Relaxed structures: P63/mmc InSe(0001) on I4/mmm Dy2O2Te(102)

4 cells of InSe(0001) on 1 of Dy2O2Te(102), with [11-20] along [010]; the film is strained by +4.9% and −3.2% in the plane and −0.6% along its normal. The learned potential PET-MAD placed the film on the substrate, for up to three pairs of terminations. DFT then relaxed up to 6 Å on each side of the interface, with the rest of the substrate held and the rest of the film rigid, and the same atoms of each slab alone.

The interface (28 Dy, 24 In, 28 O, 24 Se and 14 Te atoms), relaxed in r2SCAN+rVV10:
118
Lattice="3.8985 0 0 0 14.6213 0 0 0 60.48" pbc="T T F"
Dy 0 8.562 6.882
O 1.948 9.496 7.126
Te 1.944 6.035 7.235
O 1.95 2.399 7.321
Dy 0 3.316 7.866
Dy 1.95 0.509 8.51
Te 3.891 12.494 8.889
O 3.898 1.449 8.996
O 0 8.789 8.968
Dy 1.948 9.761 9.406
Dy 3.898 6.817 10.043
Te 1.949 4.119 10.573
O 1.949 7.792 10.581
O 1.949 0.5 10.675
Dy 3.897 1.395 11.255
Dy 1.949 13.104 11.656
O 0 6.739 12.248
Te 0 10.395 12.248
O 0 14.05 12.248
Dy 1.949 7.657 12.826
Dy 0 4.782 13.318
Te 1.949 2.045 13.897
O 1.949 5.7 13.897
O 1.949 13.011 13.897
Dy 0 13.929 14.475
Dy 1.949 11.053 14.967
O 0 4.66 15.546
Te 0 8.316 15.546
O 0 11.971 15.546
Dy 1.949 5.579 16.124
Dy 0 2.703 16.616
O 1.949 3.621 17.195
O 1.949 10.932 17.195
Te 1.949 14.587 17.195
Dy 0 11.85 17.773
Dy 1.949 8.974 18.265
O 0 2.582 18.844
Te 0 6.237 18.844
O 0 9.892 18.844
Dy 1.949 3.5 19.422
Dy 0 0.624 19.914
O 1.949 1.542 20.492
O 1.949 8.853 20.492
Te 1.949 12.508 20.492
Dy 0 9.771 21.071
Dy 1.949 6.895 21.563
O 0 0.502 22.142
Te 0 4.158 22.142
O 0 7.813 22.142
Dy 1.949 1.421 22.72
Dy 0 13.166 23.212
O 1.949 6.774 23.791
Te 1.949 10.429 23.791
O 1.949 14.084 23.791
Dy 0 7.715 24.387
Dy 1.95 4.823 24.823
Te 0.018 2.13 25.426
O 0.001 5.72 25.399
O 3.897 13.028 25.442
Dy 1.948 13.991 25.989
Dy 3.896 11.056 26.62
O 1.95 4.777 27.076
O 1.947 12.035 27.058
Te 1.948 8.319 27.167
Dy 0 5.714 27.579
Dy 1.946 2.901 28.196
Te 3.883 0.198 28.626
O 3.897 3.806 28.746
O 3.896 11.295 28.837
Dy 1.947 12.19 29.166
Se 1.947 2.26 31.407
Se 3.897 5.942 31.377
Se 1.95 9.561 31.424
Se 0.001 13.09 31.685
In 3.897 3.573 32.641
In 1.948 7.181 32.679
In 0.001 10.67 32.814
In 1.95 14.577 32.753
In 3.896 3.496 35.471
In 1.947 7.15 35.495
In 3.897 10.779 35.55
In 1.948 14.474 35.536
Se 1.947 2.209 36.751
Se 3.897 5.864 36.751
Se 1.947 9.52 36.751
Se 3.897 13.175 36.751
Se 0.002 3.523 39.87
Se 1.951 7.178 39.87
Se 0.002 10.834 39.87
Se 1.951 14.489 39.87
In 1.951 2.239 41.118
In 0.002 5.894 41.118
In 1.951 9.55 41.118
In 0.002 13.205 41.118
In 1.949 2.241 43.911
In 0 5.896 43.911
In 1.949 9.552 43.911
In 0 13.207 43.911
Se 0.001 3.521 45.159
Se 1.95 7.177 45.159
Se 0.001 10.832 45.159
Se 1.95 14.488 45.159
Se 1.947 2.217 48.281
Se 3.896 5.872 48.281
Se 1.947 9.527 48.281
Se 3.896 13.183 48.281
In 3.896 3.499 49.528
In 1.946 7.154 49.528
In 3.896 10.81 49.528
In 1.946 14.465 49.528
In 0.007 3.484 52.325
In 1.956 7.139 52.325
In 0.007 10.794 52.325
In 1.956 14.45 52.325
Se 1.956 2.203 53.57
Se 0.007 5.859 53.57
Se 1.956 9.514 53.57
Se 0.007 13.169 53.57

The slab of I4/mmm Dy2O2Te(102) alone (28 Dy, 28 O and 14 Te atoms), relaxed in r2SCAN+rVV10:
70
Lattice="3.8985 0 0 0 14.6213 0 0 0 35.84" pbc="T T F"
Dy 0 8.562 6.782
O 1.948 9.496 7.026
Te 1.944 6.035 7.135
O 1.95 2.399 7.221
Dy 0 3.316 7.766
Dy 1.95 0.509 8.41
Te 3.891 12.494 8.789
O 3.898 1.449 8.896
O 0 8.789 8.868
Dy 1.948 9.761 9.306
Dy 3.898 6.817 9.943
Te 1.949 4.119 10.473
O 1.949 7.792 10.481
O 1.949 0.5 10.575
Dy 3.897 1.395 11.156
Dy 1.949 13.104 11.557
O 0 6.739 12.148
Te 0 10.395 12.148
O 0 14.05 12.148
Dy 1.949 7.657 12.727
Dy 0 4.782 13.218
Te 1.949 2.045 13.797
O 1.949 5.7 13.797
O 1.949 13.011 13.797
Dy 0 13.929 14.375
Dy 1.949 11.053 14.867
O 0 4.66 15.446
Te 0 8.316 15.446
O 0 11.971 15.446
Dy 1.949 5.579 16.024
Dy 0 2.703 16.516
O 1.949 3.621 17.095
O 1.949 10.932 17.095
Te 1.949 14.587 17.095
Dy 0 11.85 17.673
Dy 1.949 8.974 18.165
O 0 2.582 18.744
Te 0 6.237 18.744
O 0 9.892 18.744
Dy 1.949 3.5 19.322
Dy 0 0.624 19.814
O 1.949 1.542 20.393
O 1.949 8.853 20.393
Te 1.949 12.508 20.393
Dy 0 9.771 20.971
Dy 1.949 6.895 21.463
O 0 0.502 22.041
Te 0 4.158 22.041
O 0 7.813 22.041
Dy 1.949 1.421 22.62
Dy 0 13.166 23.112
O 1.949 6.774 23.691
Te 1.949 10.429 23.691
O 1.949 14.084 23.691
Dy 0 7.718 24.282
Dy 1.949 4.81 24.683
O 3.898 5.702 25.26
Te 3.893 2.091 25.365
O 0.001 13.028 25.356
Dy 1.95 13.999 25.894
Dy 0.001 11.056 26.547
O 1.948 4.76 26.932
Te 1.949 8.309 27.046
O 1.951 12.036 26.967
Dy 3.898 5.703 27.423
Dy 1.949 2.902 28.064
O 3.898 3.814 28.61
Te 0.004 0.158 28.71
O 0.002 11.337 28.791
Dy 1.951 12.274 29.043

The strained slab of P63/mmc InSe(0001) alone (24 In and 24 Se atoms), relaxed in r2SCAN+rVV10:
48
Lattice="3.8985 0 0 0 14.6213 0 0 0 35.84" pbc="T T F"
Se 1.95 2.215 6.868
Se 0 5.871 6.868
Se 1.95 9.525 6.867
Se 0.001 13.181 6.867
In 0.001 3.495 8.115
In 1.95 7.15 8.115
In 0.001 10.805 8.114
In 1.951 14.461 8.115
In 3.89 3.51 10.91
In 1.941 7.167 10.91
In 3.89 10.821 10.91
In 1.941 14.476 10.91
Se 1.941 2.226 12.153
Se 3.891 5.881 12.153
Se 1.941 9.537 12.153
Se 3.891 13.192 12.153
Se 3.894 3.54 15.273
Se 1.945 7.196 15.273
Se 3.894 10.851 15.273
Se 1.945 14.506 15.273
In 1.945 2.256 16.52
In 3.894 5.912 16.52
In 1.945 9.567 16.52
In 3.894 13.222 16.52
In 1.944 2.258 19.314
In 3.893 5.914 19.314
In 1.944 9.569 19.314
In 3.893 13.224 19.314
Se 3.893 3.539 20.561
Se 1.944 7.194 20.561
Se 3.893 10.849 20.561
Se 1.944 14.505 20.561
Se 1.941 2.234 23.684
Se 3.89 5.889 23.684
Se 1.941 9.544 23.684
Se 3.89 13.2 23.684
In 3.89 3.516 24.931
In 1.94 7.172 24.931
In 3.89 10.827 24.931
In 1.94 14.482 24.931
In 0.001 3.501 27.728
In 1.95 7.156 27.728
In 0.001 10.812 27.728
In 1.95 14.467 27.728
Se 1.95 2.22 28.973
Se 0.001 5.876 28.973
Se 1.95 9.531 28.973
Se 0.001 13.186 28.973
